Relaxed structures from a DFT study of randomly placed Al atoms on Ta sites in TaN (P-6m2); 2.9 per 100 lattice sites, or 6% of the Ta sites

They can include metastable forms, forms that only their symmetry keeps from distorting, and reference structures, such as a clean host or a free molecule. Many lattices were held, and may come from another functional. Learned potentials proposed many of the starting structures, and made any amorphous part.

A periodic cell (6 Al, 102 N and 96 Ta atoms), relaxed in PBEsol with the lattice free:
204
Lattice="8.7548 -0.0004 -8.5918 5.8361 10.1103 5.7279 7.2948 -7.5817 8.5904" pbc="T T T"
Ta 8.752 0.002 -5.73
Ta 10.211 2.535 -5.739
N 8.752 -1.691 -4.294
N 11.678 -1.688 -4.311
N 10.206 0.845 -4.295
N 7.298 0.853 -4.313
N 8.751 3.363 -4.321
N 11.673 3.366 -4.297
Ta 10.221 -2.547 -2.859
Al 13.106 -2.547 -2.853
Ta 5.846 0.015 -2.867
Ta 8.748 -0.003 -2.866
Ta 11.666 -0.016 -2.867
Al 7.277 2.532 -2.897
Ta 10.202 2.529 -2.87
Ta 13.128 2.515 -2.864
Ta 8.75 5.036 -2.866
Ta 11.672 5.051 -2.868
Ta 13.133 7.586 -2.876
N 13.124 -4.228 -1.418
N 5.833 -1.682 -1.433
N 8.754 -1.692 -1.434
N 11.681 -1.693 -1.413
N 14.587 -1.689 -1.407
N 4.375 0.849 -1.437
N 7.295 0.84 -1.413
N 10.206 0.845 -1.438
N 13.128 0.833 -1.437
N 5.84 3.365 -1.415
N 8.755 3.366 -1.41
N 11.674 3.365 -1.435
N 14.589 3.367 -1.432
N 10.215 5.897 -1.432
N 13.132 5.896 -1.435
N 11.674 8.428 -1.436
N 14.59 8.427 -1.436
Al 11.682 -5.041 -0.029
Ta 14.59 -5.033 -0.008
Ta 7.297 -2.537 -0.002
Ta 10.223 -2.542 -0.012
Ta 13.136 -2.539 -0.01
Ta 16.049 -2.539 -0.004
Ta 2.908 0.018 0.003
Ta 5.833 0.003 -0.004
Ta 8.749 -0.002 -0.004
Ta 11.67 -0.013 -0.006
Ta 14.595 -0.013 -0.003
Ta 4.364 2.534 -0.007
Ta 7.292 2.526 -0.02
Ta 10.21 2.532 -0.005
Ta 13.14 2.526 0.005
Ta 16.043 2.525 0.005
Ta 8.757 5.051 -0.005
Ta 11.677 5.061 0.003
Ta 14.593 5.056 0.017
Ta 10.212 7.583 0
Ta 13.13 7.579 -0.002
Ta 16.054 7.582 0.01
N 14.59 -6.734 1.42
N 10.214 -4.213 1.449
N 13.125 -4.213 1.441
N 2.917 -1.684 1.435
N 5.835 -1.682 1.434
N 8.754 -1.684 1.432
N 11.673 -1.688 1.423
N 14.594 -1.684 1.43
N 17.515 -1.687 1.431
N 4.371 0.846 1.429
N 7.293 0.843 1.43
N 10.214 0.844 1.432
N 13.133 0.841 1.435
N 16.053 0.84 1.433
N 5.837 3.37 1.428
N 8.755 3.372 1.43
N 11.68 3.373 1.436
N 14.594 3.375 1.412
N 17.504 3.369 1.436
N 7.292 5.9 1.436
N 10.213 5.898 1.434
N 13.136 5.9 1.411
N 16.049 5.897 1.424
N 8.755 8.427 1.434
N 11.672 8.429 1.434
N 16.057 -4.211 1.451
N 1.456 0.852 1.452
N 2.91 3.367 1.451
Ta 11.675 -5.048 2.844
Ta 13.133 -7.579 2.861
Ta 8.759 -5.049 2.858
Ta 14.591 -5.045 2.858
Ta 4.378 -2.526 2.882
Ta 7.291 -2.521 2.868
Ta 10.209 -2.531 2.857
Ta 13.131 -2.536 2.857
Ta 16.059 -2.533 2.861
Ta 2.907 -0.005 2.864
Ta 5.836 -0.003 2.867
Ta 8.755 0 2.861
Ta 11.677 0.002 2.862
Ta 14.598 0.004 2.862
Ta 17.525 0.002 2.864
Ta 4.372 2.539 2.857
Ta 7.292 2.531 2.859
Ta 10.221 2.532 2.863
Ta 13.145 2.543 2.864
Ta 16.06 2.538 2.869
Ta 18.96 2.527 2.869
Ta 2.934 5.063 2.859
Ta 5.828 5.072 2.863
Ta 8.751 5.062 2.864
Ta 11.692 5.06 2.865
Al 14.581 5.06 2.879
Ta 17.496 5.063 2.875
Ta 7.277 7.585 2.865
Ta 10.218 7.586 2.865
Ta 13.139 7.583 2.863
N 11.676 -6.735 4.294
N 7.289 -4.21 4.304
N 10.211 -4.213 4.293
N 13.138 -4.215 4.263
N 5.838 -1.684 4.272
N 8.755 -1.686 4.295
N 11.674 -1.682 4.295
N 14.594 -1.691 4.295
N 17.514 -1.681 4.293
N 4.373 0.835 4.301
N 7.293 0.844 4.295
N 10.216 0.843 4.297
N 13.134 0.842 4.294
N 16.052 0.842 4.295
N 18.972 0.846 4.319
N 5.836 3.368 4.297
N 8.755 3.371 4.297
N 11.679 3.374 4.293
N 14.596 3.379 4.319
N 17.508 3.384 4.28
N 20.429 3.37 4.301
N 4.378 5.899 4.324
N 7.29 5.902 4.296
N 10.213 5.9 4.299
N 13.14 5.895 4.317
N 16.048 5.898 4.286
N 5.831 8.432 4.322
N 8.754 8.427 4.298
Ta 10.205 -7.58 5.729
Ta 5.818 -5.051 5.738
Ta 8.747 -5.052 5.738
Ta 11.684 -5.045 5.722
Ta 7.28 -2.529 5.73
Ta 10.219 -2.537 5.729
Ta 13.142 -2.542 5.723
Ta 5.827 -0.021 5.729
Ta 8.749 -0.006 5.728
Ta 11.676 -0.004 5.73
Ta 14.595 -0.007 5.728
Ta 17.511 0.008 5.723
Ta 7.292 2.525 5.729
Ta 10.215 2.529 5.731
Ta 13.144 2.533 5.725
Ta 16.057 2.543 5.725
Ta 18.965 2.534 5.725
Ta 5.83 5.056 5.729
Ta 8.753 5.057 5.733
Ta 11.68 5.062 5.728
Ta 14.605 5.058 5.717
Ta 7.292 7.596 5.728
Ta 10.209 7.589 5.734
N 8.752 -6.73 7.138
N 7.286 -4.213 7.133
N 10.206 -4.218 7.133
N 8.754 -1.692 7.158
N 11.671 -1.684 7.157
N 14.592 -1.69 7.153
N 7.293 0.839 7.158
N 10.213 0.841 7.157
N 13.135 0.843 7.161
N 16.05 0.843 7.158
N 8.755 3.37 7.159
N 11.675 3.37 7.161
N 14.597 3.374 7.155
N 17.512 3.373 7.177
N 7.295 5.898 7.163
N 10.212 5.898 7.164
N 13.13 5.898 7.159
Ta 7.3 -7.57 8.589
Al 8.767 -5.05 8.602
Ta 10.211 -2.541 8.593
Ta 13.116 -2.537 8.588
Ta 8.759 -0.003 8.596
Ta 11.672 -0.003 8.604
Ta 14.589 0.005 8.595
Ta 10.213 2.52 8.598
Ta 13.135 2.523 8.597
Ta 16.059 2.532 8.585
Ta 8.756 5.061 8.607
Ta 11.665 5.056 8.601
N 11.671 -1.676 10
N 10.218 0.839 10.005
N 13.127 0.843 10
N 11.671 3.361 10.027
N 14.59 3.375 10.026
N 10.213 5.902 10.013
Al 11.673 -0.009 11.449
Ta 13.134 2.519 11.46

A periodic cell (6 Al, 102 N and 96 Ta atoms), relaxed in PBEsol with the lattice free:
204
Lattice="5.8351 -10.1092 2.8658 5.8354 0.0013 -11.4593 10.2142 7.5829 5.7299" pbc="T T T"
N 7.295 0.839 -10.028
Ta 10.211 -7.581 -8.597
Ta 8.751 -5.053 -8.599
Ta 7.295 -2.528 -8.608
Ta 10.219 -2.519 -8.593
Ta 5.834 -0.004 -8.596
Ta 8.763 0.001 -8.588
Ta 10.215 2.523 -8.591
N 8.753 -6.738 -7.163
N 11.671 -6.737 -7.161
N 7.296 -4.208 -7.163
N 10.212 -4.211 -7.16
N 13.128 -4.212 -7.164
N 5.837 -1.686 -7.166
N 8.759 -1.683 -7.158
N 11.674 -1.682 -7.184
N 7.292 0.842 -7.157
N 10.217 0.843 -7.174
N 13.132 0.847 -7.183
N 11.674 3.364 -7.158
Ta 10.207 -7.58 -5.729
Ta 13.127 -7.581 -5.726
Ta 8.745 -5.048 -5.726
Ta 11.667 -5.044 -5.73
Ta 14.588 -5.045 -5.732
Ta 7.307 -2.531 -5.724
Ta 10.218 -2.511 -5.725
Ta 13.119 -2.508 -5.728
Ta 16.039 -2.526 -5.733
Ta 5.843 0.002 -5.724
Ta 8.766 -0.002 -5.719
Al 11.661 0.004 -5.708
Ta 14.572 0.01 -5.724
Ta 7.297 2.519 -5.723
Ta 10.216 2.51 -5.723
Ta 13.137 2.52 -5.729
Ta 16.052 2.538 -5.729
Ta 11.673 5.047 -5.733
Ta 14.604 5.057 -5.73
N 10.21 -9.267 -4.294
N 8.748 -6.736 -4.292
N 11.666 -6.737 -4.295
N 14.586 -6.738 -4.296
N 7.28 -4.215 -4.311
N 10.212 -4.213 -4.293
N 13.127 -4.211 -4.295
N 16.046 -4.21 -4.296
N 18.964 -4.212 -4.298
N 5.841 -1.689 -4.289
N 8.752 -1.671 -4.313
N 11.668 -1.673 -4.272
N 14.583 -1.68 -4.299
N 17.505 -1.684 -4.297
N 4.378 0.84 -4.296
N 7.3 0.835 -4.318
N 10.215 0.844 -4.3
N 13.123 0.842 -4.272
N 16.049 0.843 -4.296
N 18.968 0.843 -4.299
N 8.751 3.365 -4.293
N 11.671 3.365 -4.3
N 14.595 3.376 -4.301
N 17.508 3.374 -4.275
N 13.126 5.896 -4.298
N 16.05 5.896 -4.271
Ta 8.75 -10.106 -2.861
Ta 7.281 -7.566 -2.868
Ta 10.203 -7.578 -2.862
Al 5.848 -5.068 -2.897
Ta 11.666 -5.053 -2.858
Ta 14.587 -5.058 -2.865
Ta 8.74 -5.047 -2.862
Ta 4.388 -2.531 -2.858
Ta 7.309 -2.534 -2.863
Ta 10.206 -2.512 -2.866
Ta 13.124 -2.522 -2.863
Ta 16.039 -2.523 -2.86
Ta 18.972 -2.529 -2.866
Ta 2.927 -0.008 -2.859
Ta 5.855 -0.008 -2.862
Al 8.765 0.01 -2.884
Ta 11.662 0.008 -2.869
Ta 14.583 0.008 -2.852
Ta 17.503 0.006 -2.859
Ta 7.292 2.511 -2.857
Ta 10.204 2.512 -2.87
Ta 13.126 2.516 -2.863
Ta 16.059 2.525 -2.861
Ta 11.667 5.055 -2.863
Ta 14.595 5.058 -2.866
N 2.917 -1.69 -1.452
N 14.587 -1.68 -1.452
N 13.136 0.841 -1.453
N 16.043 0.841 -1.451
N 5.835 -6.735 -1.417
N 8.749 -6.738 -1.436
N 11.67 -6.741 -1.428
N 4.371 -4.206 -1.406
N 7.288 -4.214 -1.415
N 10.214 -4.212 -1.432
N 13.129 -4.211 -1.43
N 16.048 -4.213 -1.434
N 5.844 -1.687 -1.436
N 8.754 -1.676 -1.415
N 11.673 -1.677 -1.434
N 17.502 -1.682 -1.429
N 20.424 -1.682 -1.432
N 4.378 0.842 -1.427
N 7.297 0.842 -1.407
N 10.207 0.84 -1.416
N 8.748 3.368 -1.432
N 11.671 3.373 -1.43
N 14.591 3.369 -1.426
N 13.129 5.899 -1.43
Ta 7.288 -7.583 -0.005
Ta 10.223 -7.585 0.008
Ta 11.67 -5.053 0.014
Ta 5.829 -5.049 -0.021
Ta 8.753 -5.047 0
Ta 14.584 -5.048 0.006
Ta 4.362 -2.526 0
Ta 7.301 -2.529 -0.008
Ta 10.211 -2.525 -0.002
Ta 13.143 -2.519 0.005
Ta 16.038 -2.512 0
Ta 18.957 -2.522 0.002
Ta 2.915 -0.014 0.003
Ta 5.835 0.009 0.004
Ta 8.755 0.005 -0.017
Ta 11.684 0.012 -0.01
Al 14.606 0.007 0.002
Ta 17.487 0.006 0.006
Ta 7.282 2.537 -0.001
Ta 10.218 2.523 -0.004
Ta 13.145 2.521 0.004
Ta 16.042 2.519 0.009
Ta 14.589 5.045 0.005
Ta 11.669 5.053 0.004
N 7.297 -9.272 1.437
N 5.837 -6.741 1.428
N 8.755 -6.738 1.437
N 11.672 -6.731 1.413
N 4.375 -4.208 1.426
N 7.294 -4.213 1.43
N 10.217 -4.212 1.409
N 13.123 -4.215 1.414
N 16.048 -4.214 1.436
N 5.841 -1.684 1.437
N 8.755 -1.68 1.428
N 11.676 -1.685 1.43
N 17.501 -1.679 1.433
N 4.377 0.843 1.436
N 7.299 0.843 1.433
N 10.217 0.843 1.428
N 16.048 0.852 1.44
N 8.753 3.371 1.428
N 11.674 3.37 1.434
N 14.599 3.368 1.409
N 10.215 5.896 1.432
N 13.135 5.899 1.434
N 2.917 -1.687 1.455
N 14.586 -1.676 1.454
N 13.138 0.843 1.454
N 5.836 3.373 1.456
Ta 7.301 -7.585 2.866
Ta 10.22 -7.569 2.87
Ta 5.837 -5.054 2.859
Ta 8.771 -5.053 2.864
Al 11.674 -5.062 2.86
Ta 14.571 -5.056 2.869
Ta 7.296 -2.529 2.867
Ta 10.22 -2.542 2.863
Ta 13.13 -2.538 2.861
Ta 16.035 -2.525 2.863
Ta 5.839 0 2.885
Ta 8.756 0.007 2.866
Ta 11.68 0.001 2.858
Ta 14.593 0.009 2.851
Ta 7.295 2.523 2.865
Ta 10.223 2.529 2.867
Ta 13.142 2.529 2.866
Ta 8.756 5.063 2.864
Ta 11.678 5.051 2.879
N 8.755 -6.737 4.298
N 10.216 -4.211 4.32
N 13.126 -4.213 4.32
N 8.753 -1.675 4.301
N 11.67 -1.687 4.296
N 14.587 -1.683 4.295
N 17.508 -1.686 4.299
N 10.215 0.841 4.298
N 13.135 0.846 4.293
N 8.762 3.376 4.303
N 11.675 3.373 4.275
N 10.221 5.892 4.276
Ta 11.671 -5.056 5.714
Ta 13.133 -2.53 5.724
Ta 16.049 -2.533 5.733
Ta 11.67 0.007 5.729
Ta 14.594 0.003 5.72
Ta 13.124 2.546 5.726
Al 11.679 5.061 5.727
Ta 10.223 7.564 5.729
N 14.591 -1.683 7.163

A periodic cell (6 Al, 102 N and 96 Ta atoms), relaxed in PBEsol with the lattice free:
204
Lattice="-7.2971 7.5831 5.7277 -10.2134 -7.5802 -2.8646 1.4611 -7.5816 11.4555" pbc="T T T"
N -8.749 -6.748 -1.417
Ta -10.221 -7.583 -0.008
Ta -11.676 -5.068 0.004
Ta -8.761 -5.057 -0.002
Ta -5.831 -5.057 -0.004
Ta -7.281 -2.526 0.005
Ta -4.365 -2.513 0.012
N -11.674 -6.75 1.4
N -8.761 -6.733 1.433
N -5.834 -6.734 1.432
N -13.118 -4.219 1.424
N -10.223 -4.213 1.408
N -7.295 -4.213 1.433
N -4.372 -4.206 1.437
N -14.594 -1.675 1.415
N -11.678 -1.691 1.436
N -8.749 -1.684 1.436
N -5.831 -1.679 1.412
N -2.913 -1.675 1.437
N -4.369 0.838 1.431
N -10.214 -9.26 1.453
N -1.471 0.826 1.451
Al -11.657 -5.037 2.85
Ta -8.761 -10.099 2.854
Ta -10.225 -7.57 2.856
Ta -7.3 -7.574 2.858
Ta -8.77 -5.043 2.861
Ta -5.831 -5.04 2.864
Ta -2.909 -5.038 2.865
Ta -13.147 -2.531 2.865
Ta -10.218 -2.529 2.864
Ta -7.288 -2.517 2.864
Ta -4.359 -2.504 2.861
Al -1.471 -2.549 2.851
Al -14.588 0.001 2.859
Ta -11.686 -0.009 2.864
Ta -8.744 0.003 2.866
Al -5.818 -0.006 2.861
Ta -2.926 -0.007 2.861
Ta -7.292 2.514 2.87
Ta -4.374 2.507 2.866
N -8.757 -11.792 4.296
N -10.215 -9.265 4.291
N -7.295 -9.263 4.293
N -11.679 -6.741 4.32
N -8.759 -6.732 4.289
N -5.837 -6.736 4.293
N -13.128 -4.215 4.307
N -10.219 -4.208 4.318
N -7.294 -4.209 4.293
N -4.374 -4.206 4.292
N -1.46 -4.197 4.311
N -14.595 -1.671 4.31
N -11.679 -1.688 4.29
N -8.749 -1.677 4.29
N -5.838 -1.671 4.309
N -2.918 -1.68 4.306
N -13.133 0.841 4.322
N -10.215 0.841 4.295
N -7.294 0.845 4.317
N -4.366 0.853 4.317
N -11.674 3.368 4.295
N -8.751 3.373 4.297
N -5.837 3.364 4.291
Ta -8.755 -10.11 5.724
Ta -10.226 -7.581 5.721
Ta -7.297 -7.578 5.726
Ta -4.376 -7.58 5.73
Ta -14.604 -5.06 5.718
Ta -11.679 -5.057 5.709
Ta -5.835 -5.051 5.729
Ta -8.757 -5.044 5.722
Ta -2.915 -5.049 5.725
Ta -16.062 -2.528 5.72
Ta -13.146 -2.532 5.717
Ta -10.209 -2.526 5.722
Ta -7.28 -2.519 5.727
Ta -4.387 -2.515 5.722
Ta -1.461 -2.517 5.709
Ta -14.597 0.001 5.713
Ta -11.672 0.007 5.725
Ta -8.747 0.013 5.728
Ta -5.828 0.013 5.718
Ta -2.914 0.007 5.716
Ta -10.21 2.539 5.735
Ta -7.305 2.528 5.733
Ta -4.365 2.534 5.724
Ta -8.752 5.072 5.739
Ta -5.836 5.072 5.73
N -5.836 -1.669 7.135
N -7.281 0.843 7.142
N -4.373 0.851 7.124
N -8.752 3.397 7.148
N -7.295 5.905 7.134
N -8.756 -11.793 7.16
N -10.217 -9.268 7.158
N -7.294 -9.269 7.159
N -4.376 -9.269 7.161
N -11.674 -6.74 7.156
N -8.755 -6.737 7.16
N -5.836 -6.739 7.162
N -2.92 -6.739 7.166
N -13.134 -4.208 7.155
N -10.213 -4.206 7.156
N -7.296 -4.207 7.161
N -4.375 -4.206 7.162
N -1.461 -4.209 7.157
N -14.592 -1.681 7.156
N -11.672 -1.682 7.161
N -8.748 -1.676 7.165
N -2.926 -1.678 7.161
N -10.215 0.848 7.164
N -5.843 3.371 7.165
Ta -8.751 -15.151 8.593
Ta -10.211 -12.653 8.594
Ta -7.289 -12.658 8.591
Ta -11.674 -10.117 8.593
Ta -8.754 -10.115 8.591
Ta -5.833 -10.118 8.593
Ta -13.137 -7.575 8.587
Ta -10.213 -7.581 8.59
Ta -7.293 -7.582 8.592
Ta -4.373 -7.578 8.603
Ta -1.46 -7.584 8.616
Ta -14.59 -5.055 8.585
Ta -11.671 -5.053 8.585
Ta -2.923 -5.056 8.598
Ta 0.001 -5.06 8.594
Ta -8.751 -5.049 8.59
Ta -5.836 -5.044 8.593
Ta -13.132 -2.524 8.586
Ta -10.205 -2.519 8.589
Ta -7.285 -2.506 8.592
Ta -4.389 -2.512 8.591
Ta -1.469 -2.525 8.585
Ta -11.669 0.007 8.59
Ta -8.736 0.01 8.593
Al -5.853 0.002 8.557
Ta -2.934 0.007 8.583
Ta -7.307 2.524 8.59
N -8.752 -11.793 10.022
N -5.834 -11.801 10.02
N -13.131 -9.269 10.026
N -10.215 -9.272 10.02
N -7.291 -9.27 10.02
N -4.37 -9.267 10.031
N -14.591 -6.738 10.021
N -11.67 -6.738 10.02
N -8.752 -6.739 10.022
N -5.836 -6.741 10.025
N -2.92 -6.739 10.008
N -0.001 -6.742 10.006
N -13.131 -4.21 10.019
N -10.213 -4.208 10.021
N -7.296 -4.21 10.024
N -4.374 -4.211 10.024
N -1.458 -4.216 10.03
N -11.672 -1.682 10.022
N -8.75 -1.679 10.023
N -2.924 -1.682 10.02
N -10.217 0.845 10.023
N -7.292 0.843 10.044
N -5.844 3.371 10.016
N -5.835 -1.686 10.053
N -4.375 0.848 10.05
Ta -5.835 0 11.439
Ta -7.309 2.526 11.448
Ta -11.683 -10.118 11.464
Ta -8.751 -10.117 11.459
Ta -13.129 -7.582 11.465
Ta -10.214 -7.579 11.457
Ta -7.288 -7.578 11.46
Ta -4.366 -7.581 11.471
Al -1.465 -7.578 11.502
Ta -14.595 -5.058 11.456
Ta -11.668 -5.06 11.457
Ta -8.752 -5.053 11.456
Ta -5.831 -5.064 11.463
Ta -2.912 -5.075 11.464
Ta -13.132 -2.528 11.454
Ta -10.212 -2.526 11.458
Ta -7.288 -2.528 11.457
Ta -4.382 -2.529 11.455
Ta -8.752 0.006 11.458
N -14.584 -6.745 12.866
N -11.673 -6.744 12.86
N -8.753 -6.743 12.889
N -5.832 -6.743 12.868
N -13.131 -4.218 12.89
N -10.214 -4.213 12.89
N -7.293 -4.212 12.893
N -4.373 -4.22 12.894
N -1.458 -4.219 12.884
N -8.753 -1.686 12.897
N -5.835 -1.686 12.885
N -7.297 0.843 12.889
Ta -11.678 -5.073 14.321
Ta -8.754 -5.063 14.322
Ta -10.208 -2.531 14.328
Ta -7.299 -2.528 14.328
Ta -4.373 -2.536 14.324
Ta -5.838 0.011 14.324
N -8.752 -1.688 15.735
N -5.834 -1.676 15.759
